Relaxed structures: amorphous SiO2/HfO2 with an oxide layer of 50% Ge and 50% Tb

Each slab has the added oxide between SiO2 below and HfO2 above. Learned potentials melted, quenched and relaxed it. DFT then relaxed only its middle, for up to 12 steps.

A slab (Ge4Hf24O110Si24Tb4), relaxed in r2SCAN:
166
Lattice="10.5 0 0 0 10.5 0 0 0 29" pbc="T T F"
O 10.183 8.895 5.101
O 0.717 1.18 5.324
O 9.416 6.224 5.372
O 10.373 3.712 5.45
O 7.665 4.291 5.722
O 4.187 0.811 5.819
Si 0.645 10.102 5.796
O 5.076 3.48 5.864
Si 9.2 7.764 5.867
O 7.568 8.087 5.921
O 2.51 2.918 6.001
Si 9.216 4.729 6.026
O 2.205 9.547 5.952
Si 0.905 2.618 6.127
O 4.89 8.663 6.274
Si 3.995 2.358 6.393
O 5.842 6.102 6.431
Si 6.223 4.49 6.47
Si 3.746 9.859 6.493
Si 6.169 7.696 6.73
O 10.27 10.38 7.13
O 9.73 7.758 7.402
O 0.59 2.769 7.747
O 9.373 4.705 7.656
O 4.166 2.169 8.013
O 6.368 3.982 7.998
Si 9.988 9.17 8.143
O 3.679 10.112 8.113
O 6.127 0.39 8.295
O 6.428 7.874 8.353
Si 10.389 3.931 8.669
Si 4.596 0.791 8.776
O 0.977 9.071 8.764
O 8.571 9.499 8.821
Si 6.89 9.431 8.902
O 0.854 5.15 9.079
Si 6.645 4.224 9.576
O 2.375 7.052 9.854
O 9.915 3.25 10.034
O 7.373 5.59 10.134
Si 1.585 8.449 10.109
O 7.39 2.934 10.204
Si 1.855 5.558 10.239
O 5.241 4.292 10.311
O 4.531 1.054 10.384
O 2.839 4.312 10.449
O 6.415 9.37 10.411
O 8.893 0.864 10.827
O 2.599 9.466 10.849
Si 8.787 2.43 10.859
O 0.337 8.293 11.177
Si 4.125 4.239 11.417
O 1.315 5.754 11.736
Si 7.652 5.803 11.731
O 9.235 5.498 11.834
Tb 7.664 10.021 11.912
Si 4.658 1.328 11.973
O 4.228 2.869 12.294
O 7.531 7.396 12.299
Si 2.997 9.41 12.406
O 8.882 2.821 12.455
O 4.094 5.475 12.469
O 6.77 4.965 12.748
Si 0.07 5.638 12.696
O 4.026 8.185 12.658
O 3.617 0.344 12.797
O 6.041 0.991 12.77
Si 0.223 8.512 12.788
O 9.546 9.529 13.164
O 1.66 9.14 13.333
Si 4.023 6.756 13.441
O 0.01 7.051 13.487
O 0.23 4.336 13.646
Si 9.434 3.377 13.845
O 6.697 9.29 13.948
Ge 6.953 7.589 13.959
O 5.443 6.761 14.317
O 2.85 6.661 14.482
O 8.401 4.189 14.794
Tb 6.121 4.479 14.836
O 9.689 2.133 14.892
Hf 5.91 0.431 14.964
Tb 9.551 10.456 15.24
O 6.527 2.287 15.345
O 7.891 6.92 15.299
O 10.37 8.487 15.534
Tb 1.824 7.653 15.995
O 4.384 10.414 16.056
O 7.511 10.399 16.101
O 4.411 4.672 16.21
Ge 9.284 7.346 16.295
Hf 8.309 2.835 16.405
O 0.119 6.212 16.566
O 7.129 4.324 17.034
O 0.042 0.183 17.081
O 8.718 8.378 17.648
O 9.715 3.544 17.739
O 2.297 9.087 17.802
O 8.478 1.454 17.898
O 2.367 6.479 17.882
O 2.163 3.918 18.031
Hf 3.919 5.084 17.963
O 5.752 8.985 17.99
O 5.783 1.054 18.096
Hf 4.109 10.306 18.092
O 2.362 1.046 18.225
Hf 7.413 10.195 18.195
Hf 0.485 5.02 18.316
O 5.803 6.116 18.285
O 8.964 5.936 18.382
Ge 0.965 10.347 18.45
Ge 7.341 5.195 18.587
O 4.284 3.573 19.303
Hf 9.286 2.431 19.514
Hf 2.33 2.558 19.543
Hf 2.312 7.714 19.541
O 0.438 8.896 19.463
O 7.44 3.677 19.566
Hf 9.168 7.647 19.577
Hf 5.693 7.718 19.602
Hf 5.802 2.286 19.658
O 3.958 8.917 19.717
O 7.555 8.88 19.817
O 0.423 1.038 19.85
O 0.488 3.605 19.899
O 0.538 6.385 19.939
O 3.916 6.384 20.014
O 4.059 1.14 20.065
O 7.528 1.079 20.088
O 7.407 6.364 20.114
O 2.239 2.257 21.696
O 5.738 2.255 21.696
O 9.245 2.259 21.697
O 2.237 7.507 21.694
O 5.742 7.503 21.692
O 9.249 7.509 21.695
O 2.235 4.979 21.892
O 5.738 4.977 21.889
O 9.239 4.98 21.889
O 2.24 10.23 21.895
O 5.739 10.227 21.89
O 9.241 10.23 21.894
Hf 0.49 0.845 22.182
Hf 3.988 0.843 22.181
Hf 7.488 0.842 22.181
Hf 0.488 6.096 22.178
Hf 3.986 6.091 22.174
Hf 7.487 6.092 22.177
Hf 2.235 3.507 23.281
Hf 5.735 3.505 23.281
Hf 9.238 3.509 23.281
Hf 2.239 8.755 23.281
Hf 5.739 8.753 23.279
Hf 9.242 8.758 23.283
O 3.99 7.458 23.648
O 7.489 7.46 23.648
O 0.489 2.215 23.654
O 3.987 2.21 23.654
O 7.484 2.21 23.652
O 0.485 4.657 23.707
O 3.987 4.651 23.702
O 7.487 4.653 23.703
O 0.489 7.463 23.655
O 0.491 9.905 23.711
O 3.991 9.9 23.706
O 7.487 9.902 23.707

A slab (Ge4Hf24O110Si24Tb4), relaxed in r2SCAN:
166
Lattice="10.5 0 0 0 10.5 0 0 0 29" pbc="T T F"
O 1.71 0.561 5.204
O 2.025 3.406 5.331
O 8.828 3.955 5.642
O 2.77 6.049 5.593
O 9.518 6.581 5.583
O 4.935 7.755 5.707
O 2.35 8.626 5.711
O 10.242 9.147 5.677
Si 1.447 2 5.924
O 10.325 1.927 6.047
Si 1.227 9.735 6.047
O 7.623 1.511 6.152
Si 3.375 7.465 6.162
Si 2.111 4.739 6.307
O 7.717 8.217 6.258
Si 8.882 2.516 6.419
Si 9.522 5.212 6.426
Si 9.323 7.994 6.366
Si 6.15 8.318 6.678
O 0.576 4.932 6.806
O 5.924 9.937 6.77
Si 6.875 0.625 7.318
O 2.175 1.933 7.382
O 3.033 4.495 7.603
O 1.116 10.161 7.636
O 8.635 5.38 7.793
O 3.365 7.484 7.787
O 9.944 7.774 7.872
O 8.842 2.826 8.017
O 5.944 7.46 8.058
O 8.086 10.448 8.163
O 5.98 1.523 8.31
Si 1.67 0.915 8.534
Si 8.258 4.146 8.769
Si 4.543 7.228 8.877
O 6.67 3.954 8.992
Si 3.355 4.41 9.181
O 2.906 0.318 9.42
Si 5.801 2.674 9.448
O 4.27 3.108 9.42
Si 10.073 7.997 9.463
O 0.777 1.758 9.585
O 4.214 5.771 9.552
Si 8.24 10.353 9.773
O 4.499 8.451 9.897
O 9.596 9.475 9.918
O 1.119 7.84 9.961
O 2.061 4.06 10.125
O 9.139 4.335 10.082
O 9.154 7.07 10.455
O 6.962 9.546 10.517
O 8.478 1.08 10.745
Si 1.419 2.69 10.784
Si 3.081 0.29 11.039
O 6.208 2.372 10.987
Si 5.465 9.059 11.05
O 2.531 1.751 11.544
Si 1.538 8.155 11.51
O 4.622 10.427 11.475
Si 9.519 4.179 11.624
O 2.154 9.623 11.677
O 0.184 3.073 11.77
O 2.493 6.964 12.046
Si 9.474 7.023 12.076
O 5.608 7.889 12.104
O 8.053 3.994 12.336
O 10.101 5.532 12.303
Si 6.728 2.994 12.396
O 0.145 8.129 12.378
Tb 8.364 0.031 12.642
O 5.593 4.019 12.941
O 8.253 7.335 13.039
Tb 6.321 6.234 13.172
O 2.571 4.334 13.368
O 7.236 1.868 13.451
Ge 2.639 6.046 13.517
O 9.995 0.568 13.905
O 6.754 9.747 13.921
O 4.446 1.612 14.209
O 4.283 6.118 14.195
Ge 5.295 0.111 14.519
Hf 4.13 3.564 14.511
O 4.19 9.279 14.656
O 2.065 7.074 14.864
O 6.301 6.829 15.349
O 9.767 8.742 15.323
Si 10.309 10.345 15.271
O 5.908 3.851 15.643
Hf 4.245 7.636 15.733
Tb 7.607 2.335 15.763
Tb 7.513 8.583 15.846
O 1.306 10.128 15.846
O 6.199 0.504 16.012
O 3.106 4.071 16.12
Hf 0.925 7.956 16.293
O 9.214 0.519 16.35
O 8.327 4.283 16.756
Hf 6.373 5.291 16.979
O 5.508 8.706 17.031
O 0.465 6.278 17.14
O 2.781 8.357 17.111
O 4.412 6.201 17.366
O 7.808 6.742 17.529
O 4.005 0.833 17.944
O 0.581 1.143 17.924
O 7.354 1.598 17.853
Hf 2.708 4.913 17.879
Hf 2.172 10.238 18.002
Hf 5.953 10.498 18.044
Hf 9.51 5.304 18.106
O 0.233 9.137 18.059
O 7.993 9.459 18.108
Ge 9.539 10.477 18.105
O 0.882 4.103 18.329
O 6.352 4.223 18.659
O 3.659 3.576 18.895
Hf 4.048 7.678 19.212
Hf 0.409 2.486 19.348
Hf 7.395 7.716 19.341
Ge 3.947 1.986 19.433
Hf 7.39 2.805 19.374
O 9.2 3.639 19.378
O 2.683 6.242 19.52
O 5.797 9.119 19.519
O 2.829 9.226 19.488
O 9.29 0.979 19.642
O 9.05 6.412 19.723
O 5.825 6.572 19.728
O 2.284 1.363 19.758
O 5.655 1.435 19.756
O 0.521 2.322 21.398
O 4.028 2.318 21.404
O 7.528 2.326 21.409
O 0.527 7.568 21.394
O 4.036 7.567 21.399
O 7.543 7.574 21.403
O 0.531 5.04 21.596
O 4.033 5.04 21.6
O 7.532 5.046 21.606
O 0.529 10.295 21.588
O 4.035 10.291 21.591
O 7.533 10.296 21.599
Hf 2.28 0.907 21.877
Hf 5.783 0.91 21.89
Hf 9.281 0.914 21.883
Hf 2.282 6.153 21.881
Hf 5.783 6.158 21.889
Hf 9.285 6.161 21.885
Hf 0.528 3.57 22.988
Hf 4.029 3.569 22.992
Hf 7.53 3.576 22.996
Hf 0.533 8.822 22.978
Hf 4.034 8.821 22.982
Hf 7.538 8.823 22.988
O 2.282 7.525 23.348
O 2.273 2.273 23.353
O 5.776 2.276 23.366
O 9.281 2.28 23.361
O 2.28 4.716 23.415
O 5.777 4.719 23.42
O 9.282 4.724 23.417
O 5.788 7.526 23.358
O 9.292 7.53 23.36
O 2.284 9.967 23.403
O 5.783 9.967 23.412
O 9.286 9.973 23.41

A slab (Ge4Hf24O110Si24Tb4), relaxed in r2SCAN:
166
Lattice="10.5 0 0 0 10.5 0 0 0 29" pbc="T T F"
O 8.546 9.016 5.045
O 9.991 1.163 5.242
O 8.214 6.169 5.275
O 1.482 3.083 5.671
O 9.409 3.753 5.688
Si 7.879 7.685 5.809
Si 9.007 10.452 5.797
O 6.736 4.058 5.871
O 7.59 0.715 6.014
Si 10.462 2.546 6.032
O 2.165 5.665 5.954
O 6.249 7.796 5.964
Si 8.198 4.75 6.118
O 4.088 3.887 6.292
O 3.49 7.952 6.258
Si 2.477 4.132 6.439
O 5.176 10.099 6.48
Si 4.969 8.501 6.702
Si 5.566 3.624 6.92
Si 2.273 7.023 6.853
O 0.841 7.789 6.902
Si 6.334 0.602 7.032
O 9.816 9.944 7.122
O 5.664 2.043 7.232
O 8.616 7.689 7.247
O 10.492 2.224 7.614
Si 10.016 8.405 7.623
O 8.33 4.993 7.735
O 2.137 4.033 8.024
O 5.89 4.426 8.319
O 4.992 8.235 8.291
O 6.987 0.029 8.397
O 2.608 6.528 8.377
Si 7.31 4.896 8.999
Si 0.389 1.911 9.142
Si 2.174 5.197 9.125
O 10.402 8.535 9.194
O 1.956 1.558 9.315
O 3.294 9.84 9.449
O 10.054 0.659 9.68
O 0.738 5.576 9.778
Si 4.428 8.707 9.756
O 7.731 3.617 9.949
O 7.39 6.148 10.002
Si 6.965 10.295 9.992
O 0.038 3.171 10.097
Si 2.974 0.71 10.222
O 8.244 9.388 10.227
Si 9.828 9.661 10.22
O 3.117 4.561 10.271
O 4.315 1.581 10.491
O 5.669 9.465 10.501
O 7.128 1.188 10.772
O 3.773 7.639 10.776
Si 0.163 4.554 10.884
Si 7.336 2.713 11.232
Si 8.096 6.139 11.48
O 9.326 5.047 11.6
O 2.408 0.386 11.732
O 8.906 7.455 11.728
O 5.879 3.206 11.779
O 10.344 9.609 11.762
Si 2.924 4.514 11.866
Si 4.749 2.083 11.985
O 1.29 4.645 12.135
O 3.313 2.982 12.439
Si 3.425 7.321 12.382
O 0.524 2.186 12.46
O 8.33 2.805 12.497
O 3.771 5.681 12.502
O 6.98 5.831 12.591
Ge 9.153 8.814 12.79
O 1.881 7.349 12.866
Ge 2.029 1.515 12.995
O 7.703 9.666 13.031
O 4.934 0.999 13.103
O 4.39 8.167 13.301
Ge 9.659 2.384 13.53
Tb 5.816 9.607 13.942
Tb 0.748 6.059 14.106
Si 6.64 6.006 14.171
O 9.723 7.942 14.216
O 9.39 0.86 14.258
O 5.411 5.029 14.507
O 2.146 1.393 14.659
O 10.114 3.637 14.739
O 6.733 7.548 14.678
O 2.416 4.919 15.049
O 7.981 5.572 15.032
Ge 4.073 4.765 15.642
Hf 8.509 7.644 15.905
O 7.752 2.496 15.967
O 6.886 9.895 15.979
Hf 8.677 0.582 16.072
O 4.155 3.123 16.286
Hf 8.715 4.165 16.267
Tb 1.719 2.619 16.441
O 10.034 6.277 16.364
O 9.568 9.24 16.705
O 10.409 1.187 16.909
O 4.567 5.838 16.91
O 7.252 7.683 17.541
Tb 5.949 2.506 17.588
O 7.142 4.626 17.717
O 2.27 0.881 17.772
O 7.609 0.83 17.876
O 9.778 4.057 17.935
O 1.955 4.492 17.87
Hf 0.75 9.974 17.87
O 1.538 7.928 18.012
Hf 6.344 9.584 18.018
Hf 0.57 5.984 18.178
O 4.977 0.541 18.307
Hf 5.872 6.359 18.32
O 4.845 8.267 18.51
O 4.476 2.948 19.184
O 10.218 10.363 19.407
Hf 3.341 1.106 19.451
Hf 3.119 4.37 19.523
Hf 8.398 4.625 19.501
O 9.712 6.097 19.506
Hf 3.08 7.798 19.46
Hf 8.514 0.789 19.636
O 4.319 6.038 19.585
O 2.424 9.717 19.84
O 7.636 2.669 19.869
O 1.863 6.152 19.942
O 7.193 9.815 19.889
O 2.046 2.632 20.017
O 7.001 5.961 19.968
O 3.183 0.913 21.627
O 8.435 0.916 21.636
O 3.182 4.417 21.629
O 8.432 4.419 21.636
O 3.184 7.916 21.627
O 8.435 7.915 21.634
O 0.655 0.921 21.827
O 5.907 0.923 21.826
O 0.654 4.42 21.824
O 5.907 4.422 21.827
O 0.656 7.92 21.826
O 5.908 7.922 21.828
Hf 1.77 2.671 22.111
Hf 7.022 2.671 22.119
Hf 1.771 6.17 22.112
Hf 7.022 6.171 22.12
Hf 1.772 9.67 22.112
Hf 7.023 9.671 22.119
Hf 4.434 0.919 23.212
Hf 9.687 0.92 23.219
Hf 4.435 4.42 23.213
Hf 9.687 4.42 23.218
Hf 4.435 7.92 23.214
Hf 9.687 7.92 23.218
O 0.333 2.671 23.64
O 3.14 2.668 23.582
O 5.581 2.671 23.64
O 8.391 2.672 23.591
O 0.335 6.169 23.638
O 3.142 6.172 23.584
O 5.582 6.17 23.641
O 8.392 6.172 23.594
O 0.334 9.671 23.639
O 3.141 9.668 23.585
O 5.581 9.673 23.64
O 8.393 9.668 23.593

A slab (Ge4Hf24O110Si24Tb4), relaxed in r2SCAN:
166
Lattice="10.5 0 0 0 10.5 0 0 0 29" pbc="T T F"
O 1.194 2.421 5.098
O 9.444 0.815 5.458
O 3.773 2.955 5.523
O 1.853 4.984 5.481
O 1.628 7.661 5.576
O 5.391 8.342 5.732
Si 2.246 3.444 5.816
O 3.962 6.274 5.802
O 7.312 9.922 5.757
O 5.031 0.62 5.872
Si 0.433 1.247 5.92
O 1.341 10.381 5.877
O 9.752 8.802 6.046
Si 2.404 6.354 6.171
O 6.418 5.698 6.303
Si 0.856 8.887 6.314
Si 5.823 9.786 6.346
Si 8.786 10.09 6.309
Si 4.861 2.137 6.43
O 6.269 3.005 6.442
Si 5.295 6.881 6.446
Si 6.443 4.4 7.295
O 0.125 1.775 7.423
O 2.088 3.343 7.415
O 2.34 6.485 7.8
O 1.108 8.76 7.912
O 8.699 10.322 7.925
O 4.353 1.982 7.982
O 5.27 7.155 8.048
O 5.719 9.681 7.974
O 5.158 4.375 8.291
O 7.704 4.504 8.326
Si 0.986 2.712 8.403
Si 1.553 7.498 8.813
Si 5.941 8.342 8.903
Si 4.56 3.116 9.134
O 0.121 3.906 9.051
O 7.503 8.342 9.275
Si 8.288 9.788 9.386
O 0.405 6.599 9.46
O 1.525 1.722 9.561
O 7.304 0.404 10.015
O 3.308 3.724 9.963
Si 7.863 4.487 9.97
O 2.502 8.004 10.001
Si 0.168 5.139 10.088
O 5.015 8.674 10.192
O 5.47 2.381 10.255
O 9.544 9.529 10.342
O 7.965 2.929 10.433
O 9.163 5.209 10.569
Si 6.887 1.776 10.751
O 6.728 5.318 10.772
Si 3.542 8.912 10.816
O 2.996 10.453 10.828
Si 1.833 1.066 10.994
O 1.238 4.716 11.228
Si 2.583 3.84 11.407
O 0.526 0.572 11.784
Si 10.057 9.737 11.874
O 2.36 2.299 11.97
O 6.811 1.399 12.323
Si 6.824 5.63 12.4
O 3.709 8.47 12.37
O 0.434 8.553 12.417
O 3.395 4.602 12.547
O 5.745 6.822 12.625
O 6.212 9.392 12.842
O 8.772 10.12 12.836
O 6.167 4.252 13.023
O 8.197 5.864 13.147
Si 7.246 0.086 13.173
Si 5.146 8.204 13.158
Ge 4.6 4.166 13.71
Tb 1.339 7.848 14.256
O 4.451 2.583 14.428
O 4.728 8.184 14.687
O 7.202 0.47 14.759
Tb 2.497 1.335 14.752
O 4.335 5.417 14.923
O 1.013 5.733 15.008
Tb 9.051 5.763 15.147
O 9.844 7.851 15.063
O 2.124 9.771 15.2
O 9.587 3.676 15.364
O 10.264 0.862 15.535
O 4.453 0.431 15.754
Hf 5.901 1.794 15.782
O 6.476 3.884 15.889
O 6.946 6.708 15.883
Tb 8.99 9.563 15.894
Ge 5.725 5.484 15.966
Ge 9.502 2.252 16.249
Hf 3.818 9.034 16.239
O 2.498 7.445 16.371
O 2.039 2.046 16.626
Ge 1.756 5.893 16.589
O 7.87 2.002 16.98
O 2.908 4.807 17.34
O 5.22 8.408 17.622
O 10.474 9.412 17.6
O 5.399 2.244 17.676
O 0.466 5.325 17.719
O 8.025 8.767 17.651
Hf 1.351 0.353 17.819
O 8.167 5.407 17.801
O 5.532 5.465 17.761
O 10.397 2.136 17.859
Hf 6.945 3.718 18.112
Hf 6.959 7.196 18.104
O 2.96 9.681 18.065
Hf 1.706 3.439 18.332
O 2.489 1.606 19.009
Hf 9.441 8.927 19.317
Hf 4.378 1.99 19.439
Hf 4.164 5.52 19.4
Hf 9.68 5.568 19.357
O 3.111 7.118 19.403
Hf 4.26 8.775 19.388
O 8.337 3.474 19.464
O 8.285 0.109 19.606
Hf 9.302 1.718 19.564
O 8.309 7.172 19.602
O 3.161 3.815 19.674
O 0.401 0.216 19.763
O 5.155 0.166 19.823
O 5.699 3.712 19.794
O 0.26 7.218 19.842
O 5.662 7.161 19.824
O 0.402 3.781 19.864
O 4.467 1.95 21.506
O 9.718 1.952 21.504
O 4.466 5.453 21.504
O 9.716 5.454 21.503
O 4.466 8.951 21.503
O 9.717 8.954 21.502
O 1.745 1.945 21.7
O 6.995 1.946 21.701
O 1.745 5.443 21.7
O 6.995 5.444 21.702
O 1.745 8.945 21.7
O 6.995 8.945 21.699
Hf 0.631 0.195 21.989
Hf 5.882 0.194 21.988
Hf 0.632 3.695 21.988
Hf 5.882 3.696 21.989
Hf 0.633 7.195 21.986
Hf 5.882 7.195 21.988
Hf 3.218 1.944 23.09
Hf 8.469 1.945 23.09
Hf 3.217 5.444 23.089
Hf 8.469 5.445 23.088
Hf 3.218 8.943 23.088
Hf 8.468 8.945 23.089
O 2.073 0.194 23.514
O 4.513 0.196 23.46
O 7.323 0.195 23.513
O 9.764 0.2 23.462
O 2.072 3.693 23.515
O 4.513 3.699 23.461
O 7.323 3.695 23.517
O 9.764 3.7 23.458
O 2.072 7.193 23.512
O 4.513 7.199 23.461
O 7.323 7.195 23.514
O 9.764 7.2 23.459

A slab (Ge4Hf24O110Si24Tb4), relaxed in r2SCAN:
166
Lattice="10.5 0 0 0 10.5 0 0 0 29" pbc="T T F"
O 4.05 3.231 5.188
O 6.595 4.036 5.261
O 1.349 4.02 5.441
O 7.47 6.649 5.451
O 6.12 1.372 5.598
O 5.039 7.69 5.606
O 3.249 5.728 5.671
Si 5.555 2.891 5.773
O 6.96 9.418 5.808
Si 2.902 4.169 5.921
O 9.084 4.483 5.859
Si 7.578 5.099 6.025
Si 6.583 7.89 6.088
O 8.576 0.774 6.279
Si 0.034 3.964 6.425
Si 3.808 7.034 6.435
Si 7.029 0.372 6.534
O 2.605 8.134 6.545
O 0.008 2.388 6.813
O 0.534 10.145 6.777
Si 9.966 0.881 7.09
O 5.448 2.96 7.379
Si 1.488 8.949 7.431
O 2.979 3.756 7.512
O 0.316 5.029 7.617
O 6.995 5.216 7.561
O 6.71 7.757 7.712
O 4.504 6.445 7.809
O 0.514 7.755 7.987
O 6.599 0.377 8.159
Si 4.164 3.02 8.336
Si 6.077 6.374 8.279
O 2.411 9.719 8.516
O 9.461 0.794 8.619
Si 0.559 6.25 8.628
O 3.743 1.508 8.745
O 1.293 1.573 9.244
Si 2.57 0.589 9.352
O 1.9 5.886 9.434
O 9.718 6.31 9.582
Si 6.942 0.449 9.74
O 4.512 3.893 9.687
Si 10.317 1.515 9.837
O 6.072 6.065 9.823
O 9.739 3.013 9.987
O 7.32 2.014 10.081
O 8.03 9.826 10.26
O 5.613 0.15 10.642
Si 5.07 5.088 10.648
O 7.957 4.623 10.719
Si 8.325 3.074 10.78
O 2.598 0.105 10.861
Si 8.805 5.988 10.872
Si 2.361 5.951 10.979
O 3.943 6.225 11.072
O 7.802 7.204 11.331
O 10.255 0.94 11.374
O 1.559 7.207 11.594
O 2.143 4.525 11.735
Ge 8.237 8.909 11.758
O 5.669 4.65 12.056
O 9.842 5.774 12.108
O 8.487 2.582 12.339
Si 5.55 10.407 12.252
Si 2.712 0.426 12.437
O 9.853 8.387 12.414
O 2.875 2.076 12.511
Si 0.26 7.056 12.55
O 6.484 9.039 12.579
Si 9.396 1.249 12.76
O 4.072 10.082 12.771
O 8.464 10.399 12.891
Si 2.513 3.578 13.004
O 6.104 1.099 13.153
O 1.594 10.434 13.423
Tb 5.767 6.864 13.48
Tb 5.937 3.265 13.776
O 3.764 4.05 13.939
O 0.922 6.503 13.926
O 1.315 3.659 14.096
O 9.887 1.483 14.267
O 6.744 5.192 14.534
Hf 7.412 10.02 14.735
Ge 0.367 5.063 14.825
O 7.03 8.014 14.927
O 9.362 4.203 14.976
O 4.298 7.228 14.967
Tb 1.163 0.343 15.474
O 7.199 1.536 15.454
O 9.294 9.618 15.494
O 5.508 9.993 15.53
O 9.562 6.617 15.664
O 3.192 1.551 15.918
O 5.158 3.24 15.938
Hf 3.197 3.672 16.019
O 1.167 8.542 15.951
O 1.516 5.252 16.138
Hf 7.966 5.439 16.051
Hf 8.976 2.348 16.152
Hf 2.758 7.179 16.227
Ge 9.95 8.207 16.306
Hf 5.191 1.262 16.425
O 0.49 2.301 16.489
Hf 5.848 8.245 16.731
O 3.611 5.44 17.108
O 8.297 3.895 17.328
O 7.176 6.707 17.287
O 3.918 8.394 17.327
O 7.181 9.435 17.503
O 8.858 1.139 17.663
O 1.214 0.258 18.038
O 2.457 3.187 17.978
O 9.631 8.117 18.025
O 5.708 1.148 18.25
Ge 1.083 1.997 18.157
O 1.905 7.274 18.233
Hf 1.934 5.196 18.49
O 0.024 5.206 18.618
Hf 7.5 0.653 18.986
O 5.751 7.817 18.998
Hf 7.744 7.651 19.08
Hf 9.143 4.048 19.44
Hf 3.797 7.682 19.377
Tb 0.687 9.055 19.368
O 0.213 2.664 19.456
O 7.967 2.407 19.884
O 8.142 5.838 19.858
O 2.78 9.246 19.925
O 8.187 9.451 19.909
O 3.071 5.865 19.954
O 9.516 7.634 21.549
O 4.271 0.638 21.56
O 9.52 0.639 21.553
O 4.269 4.135 21.561
O 9.518 4.136 21.555
O 4.266 7.633 21.554
O 1.735 7.636 21.744
O 6.986 7.635 21.743
O 1.741 0.638 21.754
O 6.988 0.634 21.751
O 1.739 4.136 21.755
O 6.988 4.133 21.753
Hf 2.855 2.387 22.045
Hf 8.104 2.385 22.038
Hf 2.852 5.887 22.038
Hf 8.102 5.885 22.032
Hf 2.852 9.385 22.036
Hf 8.102 9.384 22.03
Hf 0.266 0.634 23.141
Hf 5.517 0.632 23.145
Hf 0.264 4.135 23.143
Hf 5.516 4.134 23.146
Hf 0.263 7.635 23.136
Hf 5.515 7.633 23.138
O 4.218 2.388 23.524
O 9.467 2.387 23.515
O 4.217 5.888 23.516
O 9.465 5.89 23.511
O 4.218 9.383 23.511
O 9.467 9.386 23.506
O 1.409 2.386 23.568
O 6.661 2.382 23.564
O 1.408 5.888 23.562
O 6.66 5.886 23.56
O 1.41 9.382 23.56
O 6.662 9.381 23.56
